Relaxed crystal structures

MgBeSi2N4 (Pc), relaxed in r2SCAN:
{"group": "Pn", "cell": {"a": 6.119, "b": 5.149, "c": 4.806, "beta": 90.05}, "sites": [["Mg", "2a", 0.124, 0.8324, 0], ["Be", "2a", 0.3689, 0.3453, 0.0186], ["Si", "2a", 0.6264, 0.816, 0.0144], ["Si", "2a", 0.875, 0.3343, 0.0142], ["N", "2a", 0.6195, 0.7867, 0.3767], ["N", "2a", 0.9021, 0.3429, 0.3756], ["N", "2a", 0.1377, 0.8508, 0.4354], ["N", "2a", 0.3475, 0.3539, 0.3826]]}

MgBe3SiN4 (P21/m), relaxed in r2SCAN:
{"group": "P2_1/m", "cell": {"a": 5.069, "b": 2.9, "c": 9.793, "beta": 89.87}, "sites": [["Mg", "2e", 0.2642, 0.25, 0.0067], ["Si", "2e", 0.9056, 0.25, 0.2183], ["Be", "2e", 0.4311, 0.75, 0.2263], ["Be", "2e", 0.569, 0.25, 0.429], ["Be", "2e", 0.098, 0.75, 0.4271], ["N", "2e", 0.5916, 0.25, 0.1415], ["N", "2e", 0.0689, 0.75, 0.1442], ["N", "2e", 0.919, 0.25, 0.3885], ["N", "2e", 0.4171, 0.75, 0.3895]]}
